Relaxed structures: Immm Na2PtO2(010) on F-43m ScPtSb(110)

2 cells of Na2PtO2(010) on 2 of ScPtSb(110), with [100] along [001]; the film is strained by +1.1% and −4.1% in the plane and +1.2% along its normal. The learned potential PET-MAD placed the film on the substrate, for up to three pairs of terminations. DFT then relaxed up to 6 Å on each side of the interface, with the rest of the substrate held and the rest of the film rigid, and the same atoms of each slab alone.

The interface (32 Na, 32 O, 36 Pt, 20 Sb and 20 Sc atoms), relaxed in r2SCAN+rVV10:
140
Lattice="0 6.3384 0 -8.9639 0 0 0 0 53.76" pbc="T T F"
Sb -6.72 6.236 7.333
Sb -2.238 6.236 7.333
Sc -6.72 3.084 7.613
Sc -2.238 3.084 7.613
Pt -8.963 1.497 7.696
Pt -4.481 1.497 7.696
Sc -8.963 6.318 9.746
Sc -4.481 6.318 9.746
Sb -4.482 3.183 9.765
Sb 0 3.183 9.765
Pt -6.726 4.739 9.762
Pt -2.244 4.739 9.762
Sb -6.723 0 11.997
Sb -2.241 0 11.997
Pt -4.482 1.585 11.997
Pt 0 1.585 11.997
Sc -6.723 3.169 11.997
Sc -2.241 3.169 11.997
Sc -4.482 0 14.238
Sc 0 0 14.238
Sb -4.482 3.169 14.238
Sb 0 3.169 14.238
Pt -6.723 4.754 14.238
Pt -2.241 4.754 14.238
Sb -6.723 0 16.479
Sb -2.241 0 16.479
Pt -4.482 1.585 16.479
Pt 0 1.585 16.479
Sc -6.723 3.169 16.479
Sc -2.241 3.169 16.479
Sc -4.482 0 18.72
Sc 0 0 18.72
Sb -4.482 3.169 18.72
Sb 0 3.169 18.72
Pt -6.723 4.754 18.72
Pt -2.241 4.754 18.72
Sb -6.723 0 20.961
Sb -2.241 0 20.961
Pt -4.482 1.585 20.961
Pt 0 1.585 20.961
Sc -6.723 3.169 20.961
Sc -2.241 3.169 20.961
Sb -4.472 3.159 23.196
Sb -0.009 3.159 23.196
Pt -6.722 4.744 23.176
Pt -2.24 4.761 23.21
Sc -4.476 6.314 23.207
Sc -0.005 6.314 23.206
Pt -4.474 1.536 25.393
Pt -0.006 1.536 25.393
Sc -6.722 3.108 25.402
Sb -6.722 6.332 25.419
Sb -2.24 0.034 25.508
Sc -2.24 3.181 25.46
Pt -6.721 4.621 27.428
Sb -4.394 3.164 27.615
Sb -0.084 3.164 27.616
Pt -2.239 4.885 27.699
Sc -8.806 0.013 27.827
Sc -4.636 0.012 27.827
O -8.054 0.127 29.799
O -5.382 0.127 29.8
Pt -6.718 1.728 30.227
Pt -6.718 4.849 30.225
Na -3.802 1.771 30.384
Na -0.669 1.77 30.386
Na -3.778 4.782 30.397
Na -0.694 4.782 30.398
O -7.942 3.294 30.632
O -5.494 3.294 30.635
Na -8.228 0.107 32.565
Na -5.201 0.107 32.568
Pt -2.232 0.101 32.679
O -3.53 1.683 32.663
O -0.934 1.683 32.666
Pt -2.232 3.271 32.662
O -3.53 4.858 32.678
O -0.934 4.858 32.681
Na -8.249 3.267 32.797
Na -5.178 3.267 32.799
O -8.002 0.098 34.92
O -5.419 0.097 34.923
Pt -6.71 1.679 34.98
Na -3.768 1.667 34.97
Na -0.689 1.668 34.971
O -8.004 3.266 35.03
O -5.417 3.266 35.032
Pt -6.71 4.854 34.977
Na -3.77 4.864 34.974
Na -0.687 4.866 34.975
Na -8.264 0.101 37.266
Na -5.153 0.089 37.267
Pt -2.226 0.099 37.265
O -3.517 1.674 37.267
O -0.937 1.691 37.268
Na -8.264 3.27 37.266
Na -5.153 3.258 37.267
Pt -2.226 3.268 37.265
O -3.517 4.843 37.267
O -0.937 4.86 37.268
O -7.999 0.089 39.565
O -5.419 0.106 39.566
Pt -6.708 1.683 39.563
Na -3.782 1.686 39.564
Na -0.671 1.674 39.565
O -7.999 3.259 39.565
O -5.419 3.275 39.566
Na -0.671 4.843 39.565
Pt -6.708 4.853 39.563
Na -3.782 4.855 39.564
Na -8.264 0.101 41.862
Na -5.153 0.089 41.863
Pt -2.226 0.099 41.86
O -3.517 1.674 41.862
O -0.937 1.691 41.863
Na -8.264 3.27 41.862
Na -5.153 3.258 41.863
Pt -2.226 3.268 41.86
O -3.517 4.843 41.862
O -0.937 4.86 41.863
Na -3.748 1.68 44.138
Na -0.704 1.682 44.139
Na -3.748 4.85 44.138
Na -0.704 4.851 44.139
O -7.999 0.098 44.151
O -5.417 0.097 44.155
Pt -6.708 1.683 44.188
O -7.999 3.267 44.151
O -5.417 3.267 44.155
Pt -6.708 4.852 44.188
Na -8.386 0.1 46.386
Na -5.023 0.096 46.389
Pt -2.222 0.099 46.405
O -3.501 1.683 46.437
O -0.943 1.683 46.443
Na -8.386 3.269 46.386
Na -5.023 3.265 46.389
Pt -2.222 3.268 46.405
O -3.501 4.852 46.437
O -0.943 4.852 46.443

The strained slab of Immm Na2PtO2(010) alone (32 Na, 32 O and 16 Pt atoms), relaxed in r2SCAN+rVV10:
80
Lattice="0 6.3384 0 -8.9639 0 0 0 0 30.24" pbc="T T F"
O -8.001 0.092 7.106
O -5.407 0.092 7.106
Pt -6.704 1.677 7.131
Na -3.917 1.677 7.141
Na -0.527 1.677 7.141
O -8.001 3.261 7.107
O -5.407 3.261 7.106
Pt -6.704 4.846 7.131
Na -3.917 4.846 7.141
Na -0.527 4.846 7.141
Pt -2.222 0.092 9.33
Pt -2.222 3.262 9.33
Na -8.197 0.093 9.382
Na -5.211 0.092 9.382
O -3.511 1.677 9.371
O -0.933 1.677 9.371
Na -8.197 3.262 9.382
Na -5.211 3.261 9.382
O -3.511 4.846 9.371
O -0.933 4.846 9.371
O -7.997 0.093 11.683
O -5.409 0.093 11.684
Pt -6.703 1.678 11.696
Na -3.773 1.677 11.669
Na -0.67 1.678 11.67
O -7.997 3.262 11.683
O -5.409 3.262 11.684
Pt -6.703 4.847 11.696
Na -3.773 4.846 11.669
Na -0.67 4.848 11.669
Na -8.257 0.098 13.962
Na -5.146 0.086 13.963
Pt -2.219 0.096 13.961
O -3.51 1.671 13.963
O -0.93 1.688 13.964
Na -8.257 3.267 13.962
Na -5.146 3.255 13.963
Pt -2.219 3.265 13.961
O -3.51 4.84 13.963
O -0.93 4.857 13.964
O -7.992 0.086 16.26
O -5.412 0.103 16.261
Pt -6.701 1.681 16.258
Na -3.775 1.683 16.26
Na -0.664 1.671 16.261
O -7.992 3.256 16.26
O -5.412 3.272 16.261
Pt -6.701 4.85 16.258
Na -0.664 4.84 16.261
Na -3.775 4.852 16.26
Na -8.257 0.098 18.557
Na -5.146 0.086 18.558
Pt -2.219 0.096 18.556
O -3.51 1.671 18.558
O -0.93 1.688 18.559
Na -8.257 3.267 18.557
Na -5.146 3.255 18.558
Pt -2.219 3.265 18.556
O -3.51 4.84 18.558
O -0.93 4.857 18.559
O -7.992 0.095 20.847
Na -3.741 1.677 20.833
Na -0.697 1.679 20.835
O -7.992 3.264 20.847
Na -3.741 4.847 20.833
Na -0.697 4.848 20.835
O -5.41 0.094 20.851
Pt -6.701 1.68 20.884
O -5.41 3.264 20.851
Pt -6.701 4.849 20.884
Na -8.379 0.097 23.081
Na -5.016 0.093 23.085
Pt -2.215 0.096 23.1
O -3.494 1.68 23.133
O -0.936 1.68 23.139
Na -8.379 3.266 23.081
Na -5.016 3.262 23.085
Pt -2.215 3.265 23.1
O -3.494 4.849 23.133
O -0.936 4.849 23.139
